Relaxed structures from a DFT study of O on P's site in GaP (F-43m)

They can include metastable forms and reference structures, such as a clean host or a free molecule. Learned potentials proposed many of the starting structures, and made any amorphous part.

A periodic cell (Ga128OP127, charge +1), relaxed in HSE06:
256
Lattice="-10.93 10.93 10.93 10.93 -10.93 10.93 10.93 10.93 -10.93" pbc="T T T"
Ga 10.932 8.202 -8.197
P 6.832 6.835 -6.827
P 12.3 6.835 -6.832
P 9.56 9.565 -6.834
P 6.83 12.299 -6.832
Ga 10.929 5.478 -5.465
Ga 8.197 8.202 -5.462
Ga 5.466 10.933 -5.463
Ga 10.928 10.93 -5.466
P 6.82 4.109 -4.09
P 12.295 4.108 -4.099
P 4.095 6.834 -4.095
P 9.562 6.835 -4.094
P 6.831 9.566 -4.096
P 12.294 9.562 -4.1
P 4.11 12.307 -4.095
P 4.098 17.758 -4.1
Ga 5.461 2.729 -2.726
Ga 10.952 2.741 -2.728
Ga 2.732 5.462 -2.732
Ga 8.2 5.468 -2.726
Ga 13.665 5.472 -2.729
Ga 5.467 8.197 -2.732
Ga 10.927 8.201 -2.725
Ga 2.739 10.933 -2.736
Ga 8.197 10.929 -2.728
Ga 5.485 13.679 -2.732
Ga 2.732 16.392 -2.732
P 1.369 1.377 -1.354
P 4.099 4.102 -1.358
P 9.567 4.09 -1.367
P 15.019 4.084 -1.375
P 1.364 6.828 -1.366
P 6.828 6.831 -1.358
P 12.294 6.831 -1.363
P 4.101 9.565 -1.366
P 9.552 9.561 -1.354
P 1.37 12.297 -1.369
P 6.833 12.298 -1.362
P 4.106 15.031 -1.365
P 1.369 17.764 -1.369
Ga 0.001 0.003 0.002
Ga 5.469 -0.002 0.002
Ga 10.929 0 0.001
Ga 2.732 2.749 0.021
Ga 8.199 2.73 0.005
Ga 13.66 2.682 -0.046
Ga 19.122 2.729 -0.002
Ga 0.001 5.464 0.005
Ga 5.461 5.468 0.011
Ga 10.931 5.461 0.002
Ga 16.391 5.454 -0.003
Ga 2.735 8.195 -0.007
Ga 8.18 8.197 0.021
Ga 5.466 10.928 0.005
Ga 10.926 10.928 0.002
Ga 2.738 13.659 -0.003
P 12.3 4.065 1.336
P 1.368 -1.364 1.367
P -1.368 1.369 1.366
P 4.102 1.368 1.369
P 9.566 1.363 1.365
P 15.023 1.357 1.359
P 1.37 4.129 1.4
P 6.83 4.099 1.369
P 17.76 4.097 1.366
P -1.363 6.832 1.375
P 4.089 6.84 1.381
P 9.561 6.827 1.369
P 15.029 6.823 1.364
P 1.365 9.565 1.357
P 6.8 9.56 1.4
P 12.294 9.562 1.367
P 4.097 12.292 1.375
P 9.56 12.297 1.366
P 1.375 15.039 1.356
P -1.363 17.765 1.368
Ga 10.932 -2.73 2.735
Ga 16.397 -2.728 2.739
Ga 2.736 -0.001 2.733
Ga 8.199 -0.002 2.731
Ga 13.66 -0.003 2.735
Ga 19.122 0.002 2.728
Ga 0.002 2.734 2.735
Ga 5.462 2.737 2.736
Ga 10.932 2.731 2.731
Ga 16.392 2.729 2.728
Ga 13.662 5.445 2.716
Ga -2.731 5.461 2.735
Ga 8.192 5.467 2.736
Ga 0.022 8.193 2.724
Ga 10.93 8.193 2.733
Ga 2.736 10.907 2.724
Ga 8.195 10.928 2.735
Ga -0.022 13.698 2.697
Ga 5.469 13.66 2.735
Ga 2.738 16.398 2.736
Ga 2.73 5.511 2.784
Ga 5.418 8.199 2.784
P 12.293 -4.099 4.102
P 4.11 -1.369 4.088
P 9.563 -1.367 4.1
P 15.028 -1.364 4.102
P 1.367 1.365 4.099
P 6.83 1.367 4.096
P 12.297 1.366 4.1
P -1.364 4.1 4.102
P 4.093 4.106 4.108
P 9.562 4.099 4.096
P 15.032 4.096 4.097
P -4.091 6.832 4.103
P 6.823 6.836 4.108
P 12.299 6.819 4.088
P -1.397 9.543 4.069
P 9.564 9.563 4.099
P 1.386 12.326 4.069
P 6.829 12.293 4.102
P -1.37 15.042 4.096
P 4.097 15.02 4.103
P 1.363 6.908 4.188
P 4.021 9.567 4.188
Ga -0.254 11.183 5.212
Ga -2.769 13.698 5.444
Ga 10.926 -5.467 5.467
Ga 16.386 -5.457 5.463
Ga 2.739 -2.729 5.463
Ga 8.197 -2.736 5.466
Ga 13.66 -2.73 5.466
Ga 5.466 -0.002 5.462
Ga 10.928 0.002 5.466
Ga -2.731 2.734 5.468
Ga 2.73 2.73 5.468
Ga 8.193 2.737 5.463
Ga 13.666 2.732 5.466
Ga -5.461 5.463 5.467
Ga -0.001 5.464 5.465
Ga 5.452 5.477 5.467
Ga 10.931 5.463 5.462
Ga -2.742 8.193 5.488
Ga 8.199 8.2 5.468
Ga 13.658 8.19 5.463
Ga 5.465 10.93 5.465
Ga 2.736 13.671 5.488
Ga 8.195 13.66 5.468
Ga 5.466 16.391 5.467
Ga 2.644 8.285 5.688
P 12.294 -6.832 6.834
P 4.101 -4.099 6.83
P 9.552 -4.111 6.835
P 6.831 -1.368 6.83
P 12.294 -1.365 6.833
P -1.367 1.365 6.833
P 4.098 1.363 6.829
P 9.56 1.369 6.83
P -4.066 4.129 6.835
P 1.369 4.101 6.835
P 6.822 4.107 6.831
P 12.298 4.098 6.83
P 9.566 6.831 6.829
P -1.278 6.908 6.829
P -4.109 9.565 6.831
P 6.828 9.56 6.835
P 4.021 12.207 6.829
P -6.835 12.297 6.836
P 6.8 14.995 6.835
P 4.091 6.838 6.869
P -1.397 12.327 6.852
O 1.612 9.317 7.078
Ga 0.222 8.286 8.11
Ga 2.644 10.708 8.11
Ga 10.93 -8.198 8.202
Ga 8.18 -5.485 8.198
Ga 5.467 -2.733 8.198
Ga 10.927 -2.74 8.194
Ga 2.73 -0.001 8.196
Ga 8.197 -0.002 8.193
Ga 0.002 2.73 8.196
Ga 5.467 2.726 8.193
Ga 10.932 2.732 8.193
Ga 2.75 5.439 8.216
Ga -2.682 5.511 8.196
Ga 8.203 5.462 8.193
Ga -5.473 8.195 8.201
Ga 5.49 8.18 8.216
Ga 10.931 8.2 8.196
Ga -8.202 10.933 8.205
Ga -2.742 10.907 8.202
Ga 8.199 10.927 8.196
Ga 5.418 13.612 8.196
P -1.278 9.567 9.487
P 1.363 12.207 9.487
P 9.561 -6.834 9.568
P 6.828 -4.107 9.565
P 4.095 -1.369 9.561
P 9.562 -1.37 9.561
P 1.363 1.363 9.564
P 6.832 1.362 9.56
P -1.358 4.106 9.559
P 4.109 4.082 9.575
P 9.567 4.098 9.56
P -4.085 6.84 9.555
P 1.403 6.838 9.557
P 6.848 6.82 9.575
P 4.091 9.527 9.557
P -6.832 9.565 9.567
P 9.566 9.566 9.564
P -4.091 12.292 9.563
P 6.823 12.287 9.559
Ga 2.732 -2.733 10.933
Ga 8.2 -2.738 10.927
Ga 5.456 0.002 10.922
Ga 10.929 0.001 10.917
Ga -2.73 2.737 10.928
Ga 2.727 2.726 10.933
Ga 8.191 2.739 10.918
Ga -5.455 5.468 10.927
Ga 0.001 5.477 10.918
Ga 5.468 5.461 10.934
Ga 10.927 5.473 10.922
Ga -8.198 8.197 10.933
Ga -2.682 8.199 10.884
Ga 8.203 8.202 10.933
Ga 5.452 10.929 10.918
Ga 2.75 8.18 10.956
P 6.82 -1.375 12.286
P 4.094 1.362 12.297
P 9.56 1.369 12.283
P -4.097 4.099 12.296
P 1.365 4.107 12.288
P 6.833 4.096 12.299
P -6.824 6.831 12.294
P -1.358 6.836 12.289
P 4.109 6.82 12.314
P -4.066 9.56 12.266
P 1.369 9.56 12.294
P 6.822 9.564 12.288
Ga 8.162 0.021 13.627
Ga -5.445 8.197 13.646
Ga 5.461 -2.738 13.666
Ga 2.727 -0.002 13.663
Ga -0.003 2.737 13.658
Ga 5.452 2.739 13.656
Ga -2.73 5.467 13.658
Ga 2.727 5.462 13.669
Ga 8.191 5.477 13.657
P 4.095 -1.37 15.028
P 1.364 1.369 15.026
P 6.818 1.369 15.026
P -1.37 4.099 15.028
P 4.094 4.098 15.033
P -4.097 6.827 15.027
Ga 0 0.002 16.394
Ga 5.451 0.001 16.395
Ga 2.727 2.732 16.398
P 1.367 -1.365 17.76
P -1.366 1.366 17.763

A periodic cell (Ga128OP127, net moment 1 μB), relaxed in HSE06:
256
Lattice="-10.93 10.93 10.93 10.93 -10.93 10.93 10.93 10.93 -10.93" pbc="T T T"
P 9.568 12.286 -9.568
Ga 8.198 10.929 -8.198
P 9.568 9.559 -6.841
P 6.829 12.297 -6.831
Ga 10.935 5.47 -5.469
Ga 8.2 8.199 -5.473
Ga 5.461 10.936 -5.461
Ga 10.925 10.93 -5.467
Ga 8.184 13.668 -5.459
P 4.109 6.828 -4.11
P 9.563 6.833 -4.102
P 15.029 6.828 -4.1
P 6.829 9.565 -4.103
P 12.292 9.564 -4.1
P 9.555 12.299 -4.099
P 6.815 15.039 -4.088
Ga 2.736 5.464 -2.738
Ga 8.197 5.465 -2.736
Ga 13.666 5.459 -2.733
Ga 5.464 8.198 -2.736
Ga 10.924 8.202 -2.733
Ga 2.729 10.93 -2.73
Ga 8.177 10.948 -2.732
Ga 5.411 13.714 -2.725
P 6.84 1.375 -1.369
P 4.099 4.098 -1.37
P 9.568 4.104 -1.37
P 15.039 4.087 -1.37
P 1.368 6.828 -1.364
P 6.83 6.832 -1.369
P 12.298 6.833 -1.369
P 4.098 9.564 -1.367
P 9.552 9.574 -1.37
P 6.799 12.326 -1.37
P 4.013 15.107 -1.364
Ga 5.478 0.013 0.009
Ga 2.732 2.732 0
Ga 8.204 2.739 -0.003
Ga 13.665 2.73 -0.002
Ga 19.13 2.725 0.002
Ga -0.006 5.464 0.004
Ga 5.463 5.465 -0.004
Ga 10.933 5.468 -0.002
Ga 16.394 5.461 0
Ga 2.733 8.197 0.001
Ga 8.195 8.2 -0.002
Ga 0.002 10.93 -0.003
Ga 5.462 10.935 -0.001
Ga 10.926 10.93 0
Ga 2.73 13.67 -0.002
Ga 8.189 13.665 0.002
Ga 5.447 16.409 0.004
Ga 0.014 21.843 0.004
P 1.368 15.107 1.281
P 1.387 -1.353 1.379
P 6.838 -1.363 1.369
P 12.296 -1.365 1.368
P 4.101 1.373 1.369
P 9.565 1.365 1.362
P 15.032 1.366 1.367
P 1.362 4.098 1.366
P 6.83 4.1 1.362
P 12.298 4.099 1.363
P 17.759 4.095 1.368
P -1.378 6.828 1.377
P 4.1 6.831 1.368
P 9.563 6.833 1.363
P 1.365 9.564 1.366
P 6.831 9.567 1.367
P 4.095 12.301 1.363
P 9.559 12.295 1.368
P 6.821 15.033 1.361
Ga 5.478 -2.724 2.746
Ga 2.741 0.013 2.746
Ga 8.202 0 2.733
Ga 13.664 0.002 2.734
Ga -0.005 2.73 2.733
Ga 5.465 2.737 2.733
Ga 10.932 2.728 2.725
Ga 16.391 2.736 2.739
Ga 2.728 5.465 2.731
Ga 8.193 5.467 2.725
Ga 13.659 5.467 2.733
Ga -0.004 8.198 2.732
Ga 5.467 8.199 2.734
Ga 10.932 8.194 2.733
Ga -2.729 10.936 2.729
Ga 2.731 10.935 2.73
Ga 8.201 10.927 2.739
Ga 0.007 13.714 2.679
Ga 5.464 13.663 2.731
Ga 2.736 16.409 2.715
Ga 0.014 19.132 2.715
P 6.84 -4.102 4.108
P 4.101 -1.363 4.105
P 9.565 -1.371 4.098
P 15.032 -1.366 4.099
P 1.363 1.375 4.108
P 6.827 1.362 4.095
P 12.296 1.37 4.103
P -1.374 4.098 4.102
P 4.094 4.1 4.098
P 9.552 4.087 4.082
P 15.02 4.104 4.108
P -4.131 6.828 4.129
P 1.363 6.832 4.098
P 6.835 6.831 4.103
P 12.292 6.827 4.102
P -1.371 9.565 4.097
P 4.099 9.567 4.099
P 9.569 9.556 4.108
P -4.098 12.297 4.097
P 1.362 12.326 4.067
P 6.831 12.294 4.099
P -1.356 15.039 4.083
P 4.094 15.033 4.088
P -4.069 17.758 4.067
P 1.369 17.764 4.093
Ga 10.911 5.446 5.446
Ga 0 10.948 5.445
Ga 2.732 -2.733 5.465
Ga 8.204 -2.736 5.471
Ga 13.665 -2.735 5.463
Ga 5.465 0 5.47
Ga 10.932 -0.007 5.461
Ga 2.729 2.739 5.471
Ga 8.191 2.726 5.459
Ga 13.657 2.741 5.474
Ga -0.004 5.465 5.465
Ga 5.457 5.467 5.461
Ga 16.341 5.473 5.516
Ga -2.741 8.199 5.468
Ga 2.73 8.2 5.463
Ga 8.206 8.193 5.474
Ga 13.66 8.196 5.472
Ga -5.466 10.929 5.466
Ga 5.471 10.927 5.469
Ga 10.937 10.877 5.516
Ga 8.203 13.65 5.471
Ga -2.727 13.668 5.452
Ga 2.734 13.665 5.457
Ga 5.465 16.391 5.463
P 9.568 -4.102 6.836
P 6.83 -1.371 6.833
P 12.298 -1.369 6.831
P 9.552 1.349 6.82
P 4.094 1.365 6.833
P 15.02 1.375 6.837
P 1.362 4.104 6.836
P 6.814 4.087 6.82
P 12.265 4.099 6.832
P -1.37 6.833 6.831
P 4.095 6.833 6.831
P 9.564 6.8 6.832
P -4.109 9.559 6.836
P 1.362 9.574 6.82
P 6.84 9.556 6.837
P -6.836 12.286 6.836
P -1.367 12.299 6.823
P 4.1 12.295 6.827
P 9.574 12.28 6.842
P -4.096 15.028 6.823
P 1.367 15.028 6.828
P 6.834 15.021 6.831
P 14.943 6.833 6.91
P 12.298 9.478 6.91
Ga 10.935 -8.202 8.203
Ga 8.197 -5.469 8.198
Ga 5.463 -2.736 8.198
Ga 10.933 -2.735 8.201
Ga 2.728 -0.002 8.198
Ga 8.193 -0.007 8.2
Ga -0.004 2.733 8.198
Ga 5.457 2.728 8.2
Ga 10.911 2.713 8.179
Ga 8.178 5.446 8.179
Ga -2.737 5.47 8.203
Ga 2.73 5.468 8.201
Ga -5.483 8.202 8.212
Ga -0.001 8.202 8.192
Ga 5.465 8.194 8.199
Ga -8.193 10.913 8.212
Ga -2.735 10.93 8.193
Ga 2.732 10.93 8.193
Ga 8.248 10.877 8.205
Ga 5.482 13.642 8.198
Ga -5.465 13.66 8.193
Ga 0 13.663 8.194
Ga 13.439 5.553 8.286
Ga 11.018 7.975 8.286
O 11.97 6.505 9.238
P 9.563 4.099 9.533
P 9.563 -6.835 9.565
P 6.831 -4.102 9.564
P 4.1 -1.365 9.564
P 9.563 -1.369 9.566
P 1.363 1.366 9.564
P 6.835 1.37 9.564
P 12.292 1.37 9.56
P -1.37 4.098 9.565
P 4.095 4.099 9.566
P -4.105 6.834 9.566
P 1.363 6.833 9.566
P 6.834 6.827 9.56
P 9.642 9.478 9.566
P -6.819 9.577 9.584
P -1.368 9.564 9.56
P 4.098 9.564 9.563
P -9.561 12.29 9.567
P 1.367 12.296 9.561
P 6.861 12.264 9.56
Ga 11.017 5.553 10.708
Ga 2.733 -2.731 10.93
Ga 8.195 -2.735 10.933
Ga 5.467 0.002 10.932
Ga 2.73 2.73 10.933
Ga 8.206 2.741 10.925
Ga -0.001 5.459 10.934
Ga 5.465 5.467 10.927
Ga -8.187 8.208 10.94
Ga -2.733 8.197 10.93
Ga 2.732 8.199 10.931
Ga 8.204 8.195 10.928
Ga 0 10.928 10.926
Ga 5.469 10.927 10.929
P 9.642 6.833 12.211
P 4.098 -4.1 12.296
P 1.365 -1.366 12.296
P 6.831 -1.366 12.3
P 4.099 1.366 12.299
P 9.569 1.375 12.288
P 1.362 4.087 12.307
P 6.84 4.104 12.288
P -1.368 6.828 12.296
P 4.098 6.83 12.296
P -6.819 6.852 12.309
P 6.836 9.56 12.293
Ga 8.248 5.473 13.609
Ga 8.177 -5.464 13.68
Ga 5.462 -2.734 13.667
Ga 2.731 -0.003 13.667
Ga 0 2.712 13.68
Ga 5.471 2.736 13.659
Ga -2.735 5.461 13.663
Ga 2.732 5.461 13.662
Ga 0 8.194 13.661
Ga 5.469 8.196 13.66
P 4.095 -1.37 15.034
P -1.367 4.091 15.032
P 4.1 4.095 15.027
P 1.367 6.828 15.028
P 1.362 1.334 15.059
Ga 2.734 2.725 16.398
Ga 0 5.461 16.395
Ga 5.482 5.466 16.375
P 1.367 4.095 17.761

A periodic cell (Ga128OP127, charge -1), relaxed in HSE06:
256
Lattice="-10.93 10.93 10.93 10.93 -10.93 10.93 10.93 10.93 -10.93" pbc="T T T"
P 9.572 9.56 -6.855
P 6.827 12.297 -6.828
Ga 8.21 8.2 -5.484
Ga 13.656 8.199 -5.481
Ga 5.466 10.923 -5.466
Ga 8.182 13.669 -5.456
Ga 5.39 16.402 -5.391
P 6.848 4.114 -4.112
P 4.115 6.828 -4.117
P 9.575 6.836 -4.111
P 15.02 6.826 -4.111
P 6.838 9.557 -4.107
P 9.558 12.297 -4.101
P 6.811 15.031 -4.083
P 3.981 17.733 -3.983
Ga 5.478 2.758 -2.739
Ga 8.211 5.475 -2.739
Ga 13.664 5.459 -2.737
Ga 5.473 8.192 -2.738
Ga 10.933 8.202 -2.737
Ga 8.191 10.933 -2.733
Ga 5.434 13.668 -2.728
P 1.37 1.37 -1.362
P 6.849 1.4 -1.37
P 12.298 1.367 -1.368
P 4.103 4.111 -1.366
P 9.577 4.111 -1.369
P 15.033 4.091 -1.369
P 6.841 6.833 -1.366
P 12.299 6.832 -1.368
P 4.105 9.552 -1.365
P 9.563 9.567 -1.366
P 6.816 12.298 -1.365
P 4.052 15.025 -1.356
Ga 2.455 19.299 -0.278
Ga -0.028 0.035 0.035
Ga 5.486 0.042 0.003
Ga 10.926 0.004 -0.002
Ga 2.729 2.741 -0.004
Ga 13.665 2.731 0.003
Ga 8.211 2.752 0.001
Ga 5.471 5.471 0.004
Ga 10.938 5.47 0.006
Ga 16.38 5.47 0.005
Ga 2.74 8.189 0.008
Ga 8.209 8.194 0.008
Ga 13.654 8.2 0.007
Ga 5.475 10.912 0.008
Ga 2.74 13.62 0.008
Ga 8.175 13.67 0.005
Ga 5.391 16.436 -0.001
P -1.251 17.733 1.249
P 3.932 17.862 1.2
P 1.376 15.025 1.32
P 6.79 15.049 1.348
P 6.82 -1.359 1.358
P 1.367 -1.281 1.4
P -1.384 1.41 1.383
P 4.104 1.393 1.372
P 9.562 1.37 1.368
P 15.036 1.363 1.365
P 1.366 4.111 1.371
P 6.841 4.112 1.372
P 12.299 4.097 1.372
P 17.746 4.11 1.373
P -1.384 6.828 1.383
P 4.117 6.836 1.385
P 9.574 6.833 1.378
P 15.016 6.833 1.376
P 1.367 9.552 1.373
P 6.847 9.556 1.381
P 4.108 12.269 1.376
P 9.552 12.299 1.373
Ga 8.189 -0.003 2.728
Ga 13.666 -0.013 2.72
Ga 19.128 0.008 2.729
Ga 5.468 2.748 2.735
Ga 10.927 2.736 2.742
Ga 16.388 2.739 2.742
Ga -0.007 2.758 2.746
Ga 2.736 5.471 2.739
Ga -0.006 8.192 2.741
Ga -2.734 10.923 2.734
Ga 2.74 10.912 2.743
Ga 0.005 13.668 2.702
Ga 5.463 13.662 2.731
Ga -2.659 16.402 2.658
Ga 2.731 16.436 2.659
Ga 0.022 19.138 2.687
Ga 2.735 0.042 2.754
Ga 8.204 5.47 2.75
Ga 13.648 5.47 2.753
Ga 5.5 8.189 2.768
Ga 10.939 8.196 2.757
Ga 8.213 10.917 2.759
P 4.09 -1.359 4.088
P 9.553 -1.38 4.084
P 15.037 -1.375 4.089
P 12.291 1.341 4.084
P 1.362 1.4 4.117
P 6.827 1.367 4.095
P -1.38 4.114 4.116
P 4.104 4.112 4.109
P 9.568 4.105 4.113
P 15.016 4.097 4.113
P -4.147 6.825 4.145
P 1.366 6.833 4.109
P 12.291 6.827 4.129
P -1.375 9.557 4.106
P 4.113 9.556 4.115
P 9.578 9.552 4.135
P -4.096 12.297 4.095
P 1.367 12.298 4.083
P 6.834 12.296 4.102
P -1.351 15.031 4.079
P 4.081 15.049 4.058
P -4.053 17.755 4.051
P 1.368 17.766 4.074
P 6.883 6.842 4.151
Ga 8.161 -2.743 5.429
Ga 13.655 2.7 5.449
Ga 2.738 13.67 5.443
Ga 0.012 16.4 5.447
Ga 5.454 16.394 5.44
Ga 13.667 -2.739 5.454
Ga -0.003 0.003 5.453
Ga 5.46 -0.003 5.456
Ga 10.923 -0.025 5.451
Ga 8.194 2.732 5.461
Ga 2.733 2.752 5.479
Ga -0.007 5.475 5.479
Ga 5.482 5.47 5.472
Ga 10.889 5.493 5.52
Ga -2.752 8.2 5.478
Ga 2.74 8.194 5.477
Ga 13.646 8.203 5.511
Ga -0.001 10.933 5.459
Ga 5.491 10.917 5.481
Ga 10.954 10.88 5.532
Ga -2.724 13.669 5.45
Ga 8.205 13.652 5.473
Ga 8.308 8.151 5.576
P 12.293 -6.823 6.826
P 9.542 -4.097 6.81
P 1.366 -1.362 6.824
P 6.816 -1.381 6.821
P 12.296 -1.381 6.824
P 9.542 1.324 6.81
P 4.1 1.37 6.83
P 15.024 1.351 6.829
P 12.254 4.026 6.787
P 1.363 4.111 6.845
P 6.845 4.105 6.836
P -1.379 6.836 6.843
P 4.11 6.833 6.842
P -4.123 9.56 6.84
P 1.366 9.567 6.831
P 6.867 9.552 6.846
P -6.814 12.34 6.813
P -1.369 12.297 6.826
P 4.105 12.299 6.82
P 1.369 15.027 6.821
P 6.825 15.03 6.818
P 12.314 9.516 6.929
P 9.741 6.905 7.009
Ga 10.939 -8.196 8.207
Ga 8.188 -5.465 8.189
Ga 13.668 -5.461 8.188
Ga 5.451 -2.741 8.192
Ga 10.92 -2.742 8.188
Ga 2.731 0.004 8.194
Ga 8.183 -0.025 8.191
Ga 13.661 -0.017 8.197
Ga -0.006 2.733 8.2
Ga 5.474 2.736 8.195
Ga 10.904 2.68 8.172
Ga -2.751 5.47 8.21
Ga 2.738 5.47 8.206
Ga 8.252 5.492 8.157
Ga -5.511 8.208 8.22
Ga -0.004 8.202 8.201
Ga 5.49 8.196 8.207
Ga -2.745 10.933 8.195
Ga 2.739 10.934 8.193
Ga 8.264 10.88 8.222
Ga -8.163 10.965 8.17
Ga 5.48 13.65 8.196
Ga 0.002 13.663 8.192
Ga 13.456 5.371 8.28
Ga 11.51 8.087 8.778
O 12.021 6.121 9.289
P 9.519 4.026 9.522
P 9.558 -6.823 9.561
P 6.821 -4.102 9.562
P 12.295 -4.099 9.563
P 4.088 -1.372 9.562
P 9.556 -1.381 9.563
P 6.816 1.341 9.559
P 12.291 1.343 9.559
P 1.364 1.367 9.566
P -1.377 4.097 9.566
P 4.104 4.097 9.567
P -4.124 6.836 9.566
P 1.364 6.832 9.567
P 6.861 6.827 9.558
P 9.661 9.516 9.582
P -6.798 9.649 9.565
P -1.374 9.568 9.563
P 4.108 9.568 9.56
P 6.861 12.28 9.558
Ga 11.012 5.371 10.724
Ga 8.185 -8.18 10.932
Ga 10.92 -5.461 10.936
Ga 8.187 -2.739 10.935
Ga -0.005 0.004 10.937
Ga 5.452 -0.013 10.934
Ga 10.929 -0.017 10.929
Ga 2.735 2.731 10.933
Ga 8.181 2.7 10.923
Ga -0.005 5.459 10.932
Ga 5.485 5.47 10.916
Ga -2.749 8.199 10.924
Ga 2.739 8.2 10.922
Ga 8.243 8.203 10.914
Ga 5.483 10.929 10.927
P 1.362 -1.362 12.305
P 6.821 -1.375 12.305
P 4.097 1.363 12.304
P 9.562 1.351 12.291
P 1.363 4.091 12.301
P 6.845 4.097 12.284
P -1.379 6.826 12.288
P 4.109 6.833 12.284
P 1.364 9.558 12.286
P 6.853 9.557 12.286
Ga 2.737 5.47 13.648
Ga -5.56 8.196 13.568
Ga -0.006 8.189 13.649
Ga 5.483 8.197 13.648
Ga 8.165 -5.457 13.692
Ga 5.45 -2.733 13.681
Ga 2.729 -0.001 13.681
Ga -0.002 2.72 13.678
Ga 5.474 2.739 13.656
Ga -2.758 5.464 13.651
P -1.38 4.1 15.023
P 4.105 4.11 15.014
P -4.156 6.843 14.972
P 1.365 6.828 15.019
P 4.088 -1.373 15.051
P 1.36 1.35 15.059
Ga 5.461 0.008 16.396
Ga 2.734 2.75 16.383
Ga -0.009 5.465 16.386
Ga 5.494 5.473 16.363
P -1.353 1.36 17.774
